Relaxed surfaces of Ni8Si4AlBe3 (R3)

Miller indices refer to the conventional cell with roughly a = 6.2 Å, c = 15.2 Å. A slab's termination, or an adsorbate's site, needn't be the most stable one. Unless it was free, the lattice is the bulk crystal's, which may come from another functional.

A (12-32) slab (6 Al, 18 Be, 48 Ni and 24 Si atoms), relaxed in r2SCAN with the first 32 atoms held:
96
Lattice="8.7304 0 0 4.3701 9.7594 0 0 0 24.41" pbc="T T F"
Ni 10.293 4.001 10.895
Si 9.446 8.806 10.906
Al 5.001 8.913 10.942
Ni 5.965 4.052 10.963
Ni 9.357 6.553 11.041
Si 5.85 1.664 11.107
Ni 5.007 6.495 11.111
Be 1.537 1.655 11.207
Be 3.642 3.195 11.29
Si 8.093 3.265 11.314
Ni 7.239 8.078 11.351
Ni 11.521 8.051 11.381
Ni 3.745 0.832 11.502
Ni 8.039 0.928 11.533
Be 7.245 5.817 11.478
Si 2.827 5.764 11.563
Ni 5.927 0.097 12.847
Ni 1.598 0.148 12.915
Si 5.079 4.902 12.858
Al 9.365 5.008 12.894
Ni 4.99 2.649 12.993
Ni 9.371 2.591 13.064
Si 5.854 7.519 13.059
Be 10.271 7.511 13.159
Be 12.375 9.051 13.243
Ni 7.154 4.147 13.334
Ni 2.872 4.173 13.303
Si 8.096 9.12 13.266
Be 2.878 1.913 13.43
Si 7.191 1.86 13.515
Ni 3.748 6.688 13.454
Ni 8.042 6.783 13.486
Al 9.42 6.943 6.93
Ni 1.599 2.03 7.119
Ni 5.923 2.02 7.143
Si 5.059 6.837 7.084
Ni 5.024 4.63 7.247
Si 5.906 9.516 7.24
Si 3.751 1.355 7.271
Ni 9.386 4.561 7.267
Si 7.217 3.846 7.44
Ni 2.886 6.116 7.495
Ni 7.196 6.151 7.496
Be 10.39 9.536 7.46
Be 7.878 1.149 7.557
Ni 12.532 8.673 7.637
Be 2.839 3.861 7.664
Ni 8.058 8.74 7.687
Si 9.418 2.973 8.913
Al 4.998 3.066 8.984
Ni 5.974 7.906 8.98
Ni 10.346 7.965 8.981
Ni 0.616 0.727 9.141
Si 10.199 5.574 9.135
Ni 4.976 0.648 9.18
Be 5.916 5.56 9.228
Be 8.036 7.077 9.34
Si 3.746 7.166 9.346
Ni 2.784 2.205 9.445
Ni 7.225 2.242 9.412
Ni 8.084 4.732 9.549
Ni 3.676 4.825 9.617
Si 7.187 9.7 9.609
Be 11.605 9.724 9.559
Si 0.675 0.978 14.804
Al 4.998 1.083 14.829
Ni 5.921 5.953 14.797
Ni 10.312 6.02 14.869
Si 10.253 3.617 15.018
Ni 9.372 8.443 14.995
Ni 4.963 8.473 14.962
Be 5.87 3.619 15.065
Ni 7.196 0.249 15.198
Be 8.059 5.181 15.172
Si 3.744 5.251 15.242
Ni 2.76 0.238 15.276
Be 11.57 7.757 15.35
Ni 8.138 2.794 15.396
Ni 3.712 2.877 15.406
Si 7.163 7.705 15.485
Ni 1.564 2.055 16.724
Ni 5.982 2.128 16.753
Ni 5.018 4.549 16.922
Ni 9.4 4.583 16.861
Si 9.471 6.91 16.899
Be 5.682 9.51 16.919
Be 3.775 1.263 16.993
Be 7.161 3.991 16.952
Ni 7.324 6.112 17.089
Al 5.115 6.969 17.127
Si 10.112 9.585 17.069
Si 8.124 1.273 17.155
Ni 2.833 6.114 17.154
Ni 12.28 8.737 17.185
Ni 8.056 8.68 17.253
Si 2.87 3.845 17.385

A (01-12) slab (3 Al, 9 Be, 24 Ni and 12 Si atoms), relaxed in r2SCAN with the first 16 atoms held:
48
Lattice="6.1745 0 0 0 6.1721 0 0 0 25.8316" pbc="T T F"
Ni 0 0.973 11.426
Si 5.227 3.121 11.374
Ni 3.087 3.958 11.355
Be 2.139 6.133 11.46
Ni 3.74 1.525 12.23
Be 4.575 5.593 12.223
Si 1.585 2.483 12.275
Ni 0.689 4.596 12.314
Ni 1.509 0.599 13.539
Ni 4.645 3.756 13.502
Si 5.537 1.535 13.616
Be 2.547 4.645 13.563
Si 0 5.16 14.389
Al 3.087 2.187 14.468
Ni 0.84 3.066 14.476
Ni 4.013 6.119 14.461
Si 2.235 6.126 7.106
Ni 0.116 0.841 7.194
Ni 3.137 3.99 7.204
Be 5.481 2.871 7.397
Si 4.704 5.575 7.772
Ni 3.791 1.522 7.911
Be 1.58 2.483 7.894
Ni 0.656 4.584 7.874
Ni 1.601 0.654 9.209
Be 5.61 1.508 9.247
Ni 4.613 3.696 9.191
Si 2.445 4.614 9.264
Si 3.112 2.091 10.006
Ni 0.914 3.027 10.08
Al 6.168 5.281 10.083
Ni 3.932 6.144 10.092
Ni 6.169 0.869 15.717
Si 2.149 0.016 15.756
Ni 3.069 4.043 15.832
Be 5.246 3.065 15.853
Ni 3.76 1.549 16.64
Be 1.469 2.493 16.565
Ni 0.649 4.635 16.59
Si 4.668 5.563 16.641
Ni 1.53 0.659 17.854
Be 5.618 1.59 17.864
Ni 4.602 3.696 17.934
Si 2.438 4.627 18.122
Ni 0.874 3.078 18.641
Ni 3.897 0.079 18.683
Si 2.973 2.214 18.668
Al 6.115 5.356 18.897

A (2-1-16) slab (6 Al, 18 Be, 48 Ni and 24 Si atoms), relaxed in r2SCAN with the first 32 atoms held:
96
Lattice="8.7304 0 0 -4.3668 9.7623 0 0 0 24.4093" pbc="T T F"
Be -1.541 8.816 10.894
Si 2.877 8.901 10.947
Ni 3.723 3.987 10.983
Ni -0.627 4.079 10.979
Al -0.634 1.669 11.103
Ni -1.602 6.545 11.075
Si 3.652 1.633 11.21
Ni 2.8 6.568 11.156
Si 5.903 3.187 11.297
Be 1.486 3.287 11.306
Ni 0.688 8.118 11.28
Ni 4.982 8.086 11.375
Ni 1.577 0.801 11.528
Ni 5.858 0.841 11.525
Si 5.001 5.792 11.494
Be 0.722 5.769 11.564
Be 2.826 4.911 12.846
Ni 8.09 0.083 12.935
Ni 3.74 0.174 12.931
Si -1.487 4.996 12.899
Ni 2.765 2.64 13.026
Ni 7.167 2.664 13.108
Al -0.634 7.527 13.055
Ni 5.055 4.214 13.232
Si 3.652 7.491 13.161
Si -2.827 9.045 13.249
Ni 0.618 4.182 13.327
Be 1.486 9.145 13.258
Si 0.638 1.887 13.446
Be 5.089 1.864 13.516
Ni -2.872 6.698 13.477
Ni 1.577 6.659 13.48
Si -1.568 6.867 7.1
Al -0.588 9.467 7.088
Ni -0.652 2.013 7.193
Ni 3.669 2.112 7.167
Be 2.856 6.839 7.249
Si 1.502 1.218 7.306
Ni -1.536 4.612 7.329
Ni 2.795 4.572 7.253
Si 3.757 9.476 7.284
Si 0.635 3.849 7.448
Be 5.764 1.32 7.511
Ni 5.053 6.147 7.464
Ni 0.634 6.182 7.47
Be 5.041 3.864 7.668
Ni -2.848 8.661 7.663
Ni 1.636 8.666 7.664
Be 7.173 2.962 8.937
Si 2.823 3.035 8.989
Ni -0.62 7.913 9.022
Ni 3.764 7.986 9.024
Ni 7.138 0.687 9.139
Ni 2.791 0.708 9.217
Al 3.729 5.548 9.175
Si -0.698 5.552 9.237
Ni 0.688 2.257 9.343
Si 1.533 7.094 9.348
Ni 4.968 2.258 9.426
Be -2.849 7.191 9.353
Si 0.619 9.721 9.53
Ni 1.46 4.74 9.596
Ni 5.953 4.711 9.605
Be -3.641 9.69 9.6
Be 7.153 0.971 14.77
Ni -0.63 5.944 14.843
Si 2.885 1.074 14.872
Ni 3.711 6.029 14.866
Al 3.749 3.615 15.018
Ni -1.562 8.53 15.025
Ni 2.773 8.497 14.994
Si -0.715 3.601 15.101
Ni 0.638 0.269 15.185
Ni 4.976 0.284 15.241
Si 1.568 5.162 15.207
Be 5.845 5.213 15.208
Ni 5.964 2.755 15.4
Be 5.032 7.722 15.434
Si 0.616 7.762 15.398
Ni 1.517 2.776 15.466
Be -1.667 6.813 16.604
Ni -0.598 2.044 16.704
Ni 3.829 2.034 16.824
Ni -1.576 4.623 16.887
Be 1.631 1.134 17.003
Ni 2.82 4.592 16.982
Ni 0.645 6.143 17.048
Si 2.874 6.92 16.995
Si 6.021 1.21 17.096
Be 0.595 3.945 17.108
Ni 4.993 6.158 17.11
Ni -2.803 8.591 17.205
Al 3.732 9.41 17.174
Si -0.765 9.46 17.184
Si 5.041 3.926 17.325
Ni 1.432 8.683 17.26

A (11-20) slab (4 Al, 12 Be, 32 Ni and 16 Si atoms), relaxed in r2SCAN with the first 26 atoms held:
64
Lattice="6.1721 0 0 -0.0047 8.7304 0 0 0 26.0184" pbc="T T F"
Ni 3.963 0.621 10.715
Al 2.191 3.734 10.715
Ni 4.062 5.057 10.715
Si 2.077 8.02 10.715
Ni 1.53 1.495 11.367
Ni 1.512 5.944 11.404
Ni 6.124 3.726 11.64
Ni 6.154 8.107 11.555
Be 5.598 1.489 12.202
Ni 3.688 7.169 12.224
Ni 3.76 2.767 12.272
Si 5.572 5.906 12.3
Si 3.126 0.64 12.854
Be 3.05 5.09 12.854
Si 1.54 2.881 13.164
Be 1.561 7.194 13.262
Ni 0.978 0.692 13.802
Si 5.165 3.654 13.802
Ni 0.875 4.986 13.802
Al 5.275 8.099 13.802
Ni 4.601 1.579 14.491
Ni 4.614 5.861 14.454
Ni 3.071 3.742 14.642
Ni 3.035 8.092 14.727
Ni 0.604 2.804 15.311
Be 2.509 5.854 15.29
Si 1.349 2.774 7.079
Be 1.637 7.129 7.371
Al 5.218 8.043 7.517
Si 5.179 3.7 7.741
Ni 0.92 4.962 7.729
Ni 0.96 0.618 7.773
Ni 4.691 1.572 8.335
Ni 4.603 5.857 8.294
Ni 3.032 3.746 8.404
Ni 3.067 8.14 8.559
Si 2.559 1.564 9.103
Be 2.529 5.874 9.128
Ni 0.642 7.123 9.21
Ni 0.596 2.757 9.279
Be 6.128 0.688 9.795
Si 0.013 4.999 9.771
Si 4.603 7.251 10.052
Be 4.634 2.824 10.162
Si 2.481 1.55 15.402
Ni 0.699 7.141 15.357
Be 0.035 0.677 15.912
Si 0.071 5.027 15.964
Si 4.626 7.22 16.237
Be 4.621 2.87 16.285
Ni 4 0.602 16.782
Ni 4.044 5.018 16.77
Al 2.129 3.713 17.005
Si 2.054 8.047 17.001
Ni 1.573 1.497 17.574
Ni 1.56 5.949 17.63
Ni 6.087 8.117 17.71
Ni 6.058 3.763 17.791
Be 5.612 1.595 17.943
Ni 3.794 2.75 18.326
Ni 3.74 7.176 18.342
Si 5.604 5.906 18.453
Be 3.38 5.009 18.749
Si 3.266 0.623 18.948

A (10-11) slab (3 Al, 9 Be, 24 Ni and 12 Si atoms), relaxed in r2SCAN with the first 18 atoms held:
48
Lattice="6.1745 0 0 -3.0872 5.3446 0 0 0 28.772" pbc="T T F"
Ni 4.645 0.868 11.7
Si -1.502 4.477 12.031
Ni 0.84 1.267 12.825
Ni 3.087 2.913 12.775
Ni 0.652 3.888 12.787
Al 3.087 0.753 13.539
Be -0.948 2.356 13.621
Si 2.45 5.025 13.579
Ni -1.578 4.422 14.299
Be 1.488 2.668 14.502
Ni 0 1.016 15.336
Ni 3.777 2.166 15.369
Ni 0.926 4.799 15.364
Si 2.139 0.548 16.032
Be -0.54 3.215 16.05
Si 3.087 4.187 16.105
Ni 1.558 2.652 16.741
Si 4.672 0.916 17.072
Si 1.627 2.535 7.107
Ni -0.068 1.2 7.929
Ni 3.749 2.027 7.895
Ni 0.956 4.877 7.872
Al 3.178 4.276 8.325
Si -0.587 3.337 8.358
Be 2.143 0.601 8.575
Ni 1.53 2.643 9.369
Be 4.553 0.849 9.538
Ni 0.685 0.369 10.309
Ni 4.018 3.027 10.304
Ni -0.019 4.571 10.276
Be 2.549 1.417 11.034
Si 2.146 4.122 10.984
Si -0.016 2.41 11.06
Ni 0.649 0.321 17.822
Ni -0.005 4.7 17.804
Ni 3.945 3.042 17.853
Al 0.011 2.538 18.601
Be 2.12 4.099 18.641
Si 2.442 1.48 18.651
Ni 4.61 0.851 19.336
Be -1.584 4.452 19.506
Ni 0.904 1.27 20.408
Ni 3.115 2.781 20.379
Ni 0.73 3.949 20.408
Be 2.671 4.933 20.772
Si 3.022 0.612 21.085
Si -0.909 2.386 21.101
Ni -1.552 4.427 21.595

A (2-1-13) slab (4 Al, 12 Be, 32 Ni and 16 Si atoms), relaxed in r2SCAN with the first 26 atoms held:
64
Lattice="6.1721 0 0 3.0884 10.2388 0 0 0 24.052" pbc="T T F"
Ni 4.062 0.637 10.107
Si 5.165 4.027 10.06
Be 5.598 9.089 10.068
Ni 6.776 5.755 10.185
Ni 7.702 8.33 10.418
Si 3.126 10.04 10.559
Ni 6.124 2.041 10.916
Si 1.54 3.78 11.031
Al 2.191 1.201 11.304
Si 2.488 6.362 11.296
Ni 3.76 3.022 11.514
Ni 3.963 8.113 11.488
Ni 4.601 5.536 11.643
Be 6.138 7.211 11.797
Ni 6.159 9.404 12.255
Be 4.65 1.098 12.353
Be 5.598 3.504 12.701
Ni 7.15 5.29 12.74
Si 8.253 8.681 12.692
Ni 0.604 0.17 12.818
Ni 1.53 2.745 13.051
Si 3.126 4.455 13.191
Ni 3.04 6.695 13.548
Si 4.628 8.434 13.663
Si 2.488 0.777 13.928
Al 5.28 5.854 13.936
Ni 6.178 0.064 7.222
Be 2.221 2.468 7.421
Si 5.266 9.574 7.544
Be 2.492 4.62 7.573
Ni 3.718 1.055 7.659
Ni 4.109 6.163 7.737
Ni 4.472 3.635 7.817
Si 6.161 5.336 7.837
Si 7.63 9.297 8.321
Ni 6.059 7.595 8.375
Si 5.608 1.774 8.548
Al 2.089 6.805 8.544
Ni 7.079 3.517 8.811
Ni 3.74 8.565 8.905
Ni 1.559 0.962 9.005
Be 3.166 2.548 9.326
Ni 3.049 4.789 9.679
Be 4.635 6.699 9.801
Ni 3.975 2.525 14.071
Ni 6.827 7.692 14.098
Ni 7.686 10.183 14.264
Be 6.109 1.615 14.396
Ni 6.141 3.803 14.864
Be 7.696 5.699 14.893
Be 2.512 8.234 15.275
Si 2.121 3.106 15.385
Ni 4.025 9.947 15.351
Ni 3.763 4.759 15.508
Ni 4.604 7.365 15.649
Si 6.136 9.094 15.922
Ni 3.02 1.095 16.091
Si 4.672 2.711 16.276
Ni 7.041 7.161 16.54
Al 5.189 0.153 16.64
Ni 0.597 1.968 16.553
Si 5.579 5.487 16.621
Be 2.873 6.402 16.579
Ni 1.469 4.722 16.76

A (10-14) slab (4 Al, 12 Be, 32 Ni and 16 Si atoms), relaxed in r2SCAN with the first 24 atoms held:
64
Lattice="6.1745 0 0 0 8.7304 0 0 0 26.2119" pbc="T T F"
Ni 0 0.691 11.179
Ni 0 4.985 11.28
Ni 1.558 7.132 11.481
Ni 1.509 2.804 11.551
Si 2.139 5.005 12.117
Be 2.139 0.725 12.191
Ni 4.013 3.726 12.203
Ni 3.928 8.107 12.171
Be 4.575 1.489 12.731
Si 4.672 5.906 12.754
Al 0 8.099 13.05
Si 0 3.655 13.162
Ni 0.689 1.58 13.728
Be 2.547 2.83 13.678
Ni 0.652 5.861 13.712
Si 2.45 7.247 13.702
Ni 3.087 5.058 14.265
Ni 3.087 0.622 14.366
Ni 4.645 2.768 14.568
Ni 4.597 7.171 14.637
Si 5.227 0.641 15.203
Ni 0.84 3.743 15.257
Be 5.227 5.092 15.277
Ni 0.926 8.093 15.29
Si 0.01 3.809 7.096
Ni 0.68 1.67 7.674
Ni 0.588 5.899 7.732
Si 2.473 7.188 7.664
Be 2.502 2.861 7.765
Ni 3.074 5.047 8.136
Ni 3.027 0.646 8.198
Ni 4.641 2.769 8.383
Ni 4.606 7.151 8.464
Si 5.192 0.603 8.912
Be 5.163 5.053 9.073
Ni 0.907 8.106 9.08
Ni 0.863 3.762 9.175
Si 1.584 1.504 9.705
Be 1.514 5.88 9.666
Al 3.122 3.74 9.985
Si 3.096 8.028 10.052
Be 5.658 7.18 10.526
Ni 3.747 1.483 10.643
Si 5.537 2.856 10.614
Ni 3.78 5.958 10.66
Si 1.566 1.57 15.833
Be 1.483 5.841 15.84
Al 3.1 3.729 16.128
Si 3.074 8.016 16.214
Ni 3.758 5.958 16.72
Be 5.672 7.115 16.712
Ni 3.733 1.495 16.761
Si 5.583 2.898 16.939
Ni 0.024 0.648 17.344
Ni 6.142 5.018 17.554
Ni 1.55 2.796 17.705
Ni 1.597 7.109 17.671
Be 2.107 0.592 18.11
Si 2.118 4.992 18.244
Ni 4.002 3.741 18.322
Ni 3.996 8.076 18.25
Be 4.614 1.452 18.666
Si 4.47 5.899 18.885
Al 6.162 7.857 19.116

A (3-1-21) slab (6 Al, 18 Be, 48 Ni and 24 Si atoms), relaxed in r2SCAN with the first 39 atoms held:
96
Lattice="6.1721 0 0 -3.0931 13.4545 0 0 0 26.467" pbc="T T F"
Si 1.535 12.572 10.996
Ni 3.963 1.312 11.134
Ni 3.688 8.033 11.1
Si 3.121 10.319 11.209
Ni -0.048 4.548 11.322
Si 2.081 0.017 11.439
Si -0.6 6.82 11.464
Ni 1.53 2.314 11.568
Be 1.561 8.295 12.105
Ni 0.973 10.588 12.119
Ni -0.013 0.294 12.237
Ni 3.76 3.759 12.157
Be 3.05 6.154 12.19
Be -0.574 2.499 12.383
Al -0.897 9.3 12.423
Ni -1.576 11.609 12.586
Si 1.54 4.075 13
Ni 0.875 6.269 13.137
Ni 0.599 12.99 13.104
Si 3.126 1.822 13.212
Ni 3.035 9.505 13.325
Si -1.007 4.974 13.443
Si 2.483 11.778 13.467
Ni -1.558 7.271 13.571
Ni 0.978 2.09 14.122
Be -1.527 13.252 14.108
Ni 3.071 5.252 14.24
Ni 0.672 8.716 14.161
Be -0.039 11.111 14.194
Al 5.28 0.802 14.426
Be 2.509 7.456 14.386
Ni 4.601 3.112 14.59
Si -1.549 9.032 15.003
Ni 0.604 4.492 15.107
Ni -2.214 11.227 15.14
Si 0.037 6.779 15.215
Ni 3.04 1.007 15.329
Si 2.077 9.931 15.446
Si 2.488 3.28 15.47
Si 1.384 2.541 7.119
Ni 0.934 4.795 7.329
Si 5.198 3.579 7.499
Ni 4.678 5.798 7.709
Ni 3.073 3.792 8.192
Ni 0.599 7.182 8.248
Be -1.725 11.886 8.237
Ni 0.899 0.623 8.27
Al 2.076 12.728 8.277
Be 2.537 6.026 8.495
Be -0.194 10.352 8.522
Ni 4.681 1.672 8.603
Si -1.592 7.746 8.839
Ni -2.221 9.892 9.151
Si 2.549 1.789 9.335
Ni 0.598 3.018 9.268
Si 0.023 5.309 9.253
Si 2.085 8.544 9.317
Ni -0.076 12.958 9.269
Ni 1.547 10.829 9.592
Be 4.637 3.319 10.093
Be -0.052 1.16 10.235
Ni 4.045 5.66 10.155
Ni -0.003 8.825 10.185
Ni -2.458 12.277 10.192
Al 2.216 4.314 10.404
Be -0.578 11.054 10.525
Ni 1.529 6.668 10.588
Ni 1.516 12.21 15.547
Be 4.628 4.792 16.033
Ni 0.688 0.228 16.147
Ni 4.047 7.016 16.058
Be 0.049 2.551 16.179
Ni -0.038 10.218 16.261
Be -0.58 12.428 16.41
Al 2.144 5.75 16.518
Ni 1.514 8.062 16.612
Si 4.616 0.504 16.983
Ni 4.023 2.704 17.015
Ni 3.7 9.398 17.15
Si 3.149 11.753 17.189
Ni -0.081 5.983 17.301
Si 2.076 1.473 17.537
Si -0.583 8.18 17.531
Ni 1.619 3.733 17.623
Be -0.541 3.92 17.933
Be 1.56 9.881 17.907
Ni 3.819 5.167 18.037
Be 3.241 7.441 17.98
Ni 0.928 11.999 18.075
Ni -0.066 1.701 18.227
Al -0.882 10.659 18.612
Ni -1.546 13.01 18.559
Ni 3.78 0.999 19.011
Si 3.386 3.244 19.134
Ni 3.017 10.967 19.167
Si 2.508 13.134 19.379

A (02-21) slab (4 Al, 12 Be, 32 Ni and 16 Si atoms), relaxed in r2SCAN with the first 27 atoms held:
64
Lattice="6.1745 0 0 -3.0872 10.2336 0 0 0 24.1095" pbc="T T F"
Si 2.139 2.168 9.997
Si 2.45 7.273 10.068
Ni 3.777 3.903 10.218
Ni -2.247 9.024 10.194
Ni -1.578 6.394 10.398
Al 0 8.226 10.562
Ni 3.087 0.248 10.961
Si 4.672 1.976 11.084
Be -0.54 4.481 11.327
Be 2.139 9.581 11.423
Ni 0.652 1.09 11.452
Ni 0.926 6.197 11.51
Ni 1.558 3.65 11.651
Si 3.087 5.299 11.854
Ni 3.087 7.569 12.256
Be -1.599 9.418 12.343
Si -0.948 6.82 12.63
Si 2.45 1.69 12.701
Ni 3.928 3.442 12.827
Ni 0.689 8.555 12.85
Ni 4.597 0.811 13.031
Al 0 2.643 13.194
Ni 0 4.899 13.593
Si 1.585 6.627 13.717
Be 2.547 9.132 13.96
Be 2.139 3.998 14.055
Ni 3.74 5.742 14.085
Be 4.842 0.154 7.345
Ni 0.079 8.633 7.295
Si -0.495 2.562 7.396
Si 2.182 7.768 7.48
Al 3.208 3.522 7.746
Ni 0.951 4.305 7.731
Ni -2.383 9.4 7.669
Ni 1.563 1.703 7.796
Si -1.507 7.394 8.288
Ni 3.018 5.779 8.403
Be -0.921 4.923 8.819
Ni 0.637 6.639 8.815
Be -0.53 10.118 8.763
Ni 4.051 1.585 8.87
Si 0.069 0.685 9.197
Ni 1.608 9.274 9.163
Ni -0.017 2.938 9.677
Be 1.447 4.757 9.759
Ni 0.927 0.6 14.083
Ni -1.561 8.283 14.274
Si -0.003 9.947 14.441
Ni 3.047 1.983 14.867
Be 4.564 3.787 14.907
Si 5.246 1.237 15.302
Ni 0.862 8.1 15.439
Ni 0.71 2.908 15.496
Si -0.624 6.407 15.46
Ni 1.526 5.431 15.67
Al 3.045 7.267 16.055
Ni 3.047 9.551 16.068
Si 1.582 0.941 16.378
Be 2.582 3.58 16.355
Be -1.052 8.87 16.367
Ni 3.703 0.145 16.554
Ni 3.977 5.176 16.566
Ni 4.577 2.75 16.768
Si -0.13 4.435 16.879

A (21-31) slab (6 Al, 18 Be, 48 Ni and 24 Si atoms), relaxed in r2SCAN with the first 39 atoms held:
96
Lattice="6.1721 0 0 -3.0931 13.4545 0 0 0 26.3883" pbc="T T F"
Be 5.598 0.399 10.946
Si 2.077 7.097 10.996
Ni 1.512 4.919 11.191
Ni 3.76 1.628 11.307
Ni 3.958 8.393 11.302
Be -1.527 10.666 11.283
Si 0.033 12.878 11.385
Ni -0.018 6.989 11.834
Al 2.187 11.423 12.016
Si -0.6 4.676 12.054
Ni 1.525 9.095 12.138
Si 1.54 1.534 12.202
Ni 3.688 5.923 12.27
Ni -2.115 12.711 12.32
Be 3.05 3.755 12.407
Be -0.579 8.896 12.949
Ni -0.053 11.204 12.916
Si 5.165 2.14 13
Ni 1.508 13.416 13.194
Ni 0.875 3.436 13.305
Be 1.561 5.709 13.286
Ni 3.756 10.125 13.311
Si 3.121 7.921 13.389
Ni 3.071 2.032 13.838
Al -0.897 6.466 14.02
Ni 4.614 4.138 14.141
Si -0.605 13.174 14.058
Si 1.535 10.031 14.205
Ni 0.604 0.966 14.274
Ni 0.973 7.754 14.323
Be 3.045 12.253 14.41
Ni 3.035 6.247 14.919
Be 2.509 3.939 14.952
Si -1.012 10.637 15.003
Ni -1.576 8.459 15.198
Be 4.65 0.752 15.29
Ni 0.672 5.168 15.314
Ni 0.87 11.933 15.308
Si 0.037 2.964 15.392
Si 5.212 3.589 7.136
Ni 4.616 1.464 7.354
Ni 0.946 4.869 7.478
Be 1.571 7.047 7.538
Ni 3.051 3.539 7.847
Al -0.973 7.856 7.881
Si 2.533 1.257 7.996
Ni 4.595 5.549 8.154
Si 1.485 11.287 8.17
Ni 0.637 2.374 8.265
Ni 0.929 9.081 8.426
Be 6.04 0.384 8.632
Ni 3.048 7.696 8.928
Be 2.539 5.409 9.02
Si -1.02 11.991 9.084
Ni -1.521 9.837 9.218
Ni 0.84 13.267 9.201
Be 4.658 2.199 9.314
Si 0.012 4.376 9.398
Ni 0.627 6.596 9.351
Ni 3.053 11.94 9.786
Al 2.183 2.95 9.987
Si 2.523 9.647 9.969
Ni 1.546 0.612 10.116
Si 4.604 6.503 10.179
Ni 0.609 10.853 10.333
Ni 4.063 4.203 10.357
Be -0.05 8.7 10.43
Ni -0.042 2.697 10.938
Ni 3.049 10.546 15.857
Al 2.146 1.503 16.028
Si 2.47 8.238 16.088
Ni -1.583 12.633 16.078
Si 4.601 5.042 16.193
Ni 4.049 2.774 16.256
Ni 0.609 9.495 16.262
Be 0.032 7.274 16.384
Be 2.532 12.506 16.911
Ni -0.043 1.326 17.011
Si 2.029 5.696 17.105
Ni 1.505 3.507 17.224
Ni 3.987 6.968 17.202
Be -1.568 9.27 17.198
Ni 3.787 0.314 17.283
Si 0.106 11.612 17.507
Ni -0.103 5.565 17.816
Si -0.628 3.259 18.05
Ni -2.038 11.278 18.146
Si 1.612 0.153 18.2
Be 3.132 2.26 18.176
Ni 3.683 4.522 18.233
Ni 1.551 7.716 18.162
Al 2.128 10.087 18.176
Be -0.583 7.605 18.609
Ni -0.137 9.726 18.713
Ni 3.81 8.717 19.099
Si 3.2 6.523 19.304

A (11-23) slab (4 Al, 12 Be, 32 Ni and 16 Si atoms), relaxed in r2SCAN with the first 25 atoms held:
64
Lattice="6.1721 0 0 3.0884 10.2388 0 0 0 24.2448" pbc="T T F"
Be 4.65 2.075 10.113
Ni 6.124 0.367 10.3
Ni 6.776 3.024 10.533
Ni 3.963 8.113 10.517
Al 2.191 1.201 10.701
Be 5.598 6.397 10.668
Ni 7.702 7.15 11.031
Be 6.138 8.926 11.016
Si 1.54 4.933 11.517
Ni 3.071 3.23 11.666
Ni 3.76 5.789 11.795
Ni 4.062 0.637 11.898
Si 5.165 4.027 11.945
Si 8.66 9.08 11.99
Si 6.209 1.516 12.255
Ni 4.601 9.874 12.407
Be 4.65 7.66 12.745
Ni 6.124 5.952 12.932
Ni 7.047 3.46 13.15
Ni 6.776 8.61 13.165
Be 2.509 1.744 13.301
Al 2.191 6.786 13.333
Be 3.05 4.272 13.648
Ni 4.614 2.497 13.663
Si 4.624 0.28 14.15
Si 3.261 0.609 7.087
Ni 7.662 9.032 7.264
Ni 3.062 5.095 7.784
Be 7.78 6.8 7.836
Al 5.28 5.839 7.885
Ni 3.992 2.519 8.004
Ni 3.646 7.632 7.966
Be 5.568 0.94 8.184
Ni 1.574 1.509 8.406
Be 6.091 3.212 8.471
Si 4.599 9.547 8.705
Ni 6.117 7.851 9.007
Si 2.41 3.512 9.224
Ni 3.764 0.179 9.274
Ni 7.077 5.298 9.28
Si 8.254 8.685 9.33
Si 3.156 6.151 9.652
Ni 4.621 4.29 9.758
Ni 3.063 8.803 14.318
Ni 0.658 1.162 14.418
Ni 4.043 6.195 14.535
Si 5.555 4.402 14.64
Si 5.184 9.633 14.566
Si 6.19 7.118 14.864
Ni 7.696 5.234 14.971
Be 1.603 3.038 15.31
Ni 3.065 1.332 15.49
Ni 3.657 3.92 15.788
Ni 7.072 9.052 15.802
Be 2.486 7.262 15.906
Al 5.172 2.078 16.188
Be 3.212 9.963 16.193
Ni 4.626 8.062 16.252
Ni 6.19 4.162 16.823
Ni 1.125 1.67 16.928
Si 4.538 5.803 16.869
Ni 6.728 6.663 16.948
Si 2.117 5.005 17.141
Si 5.429 10.041 17.071
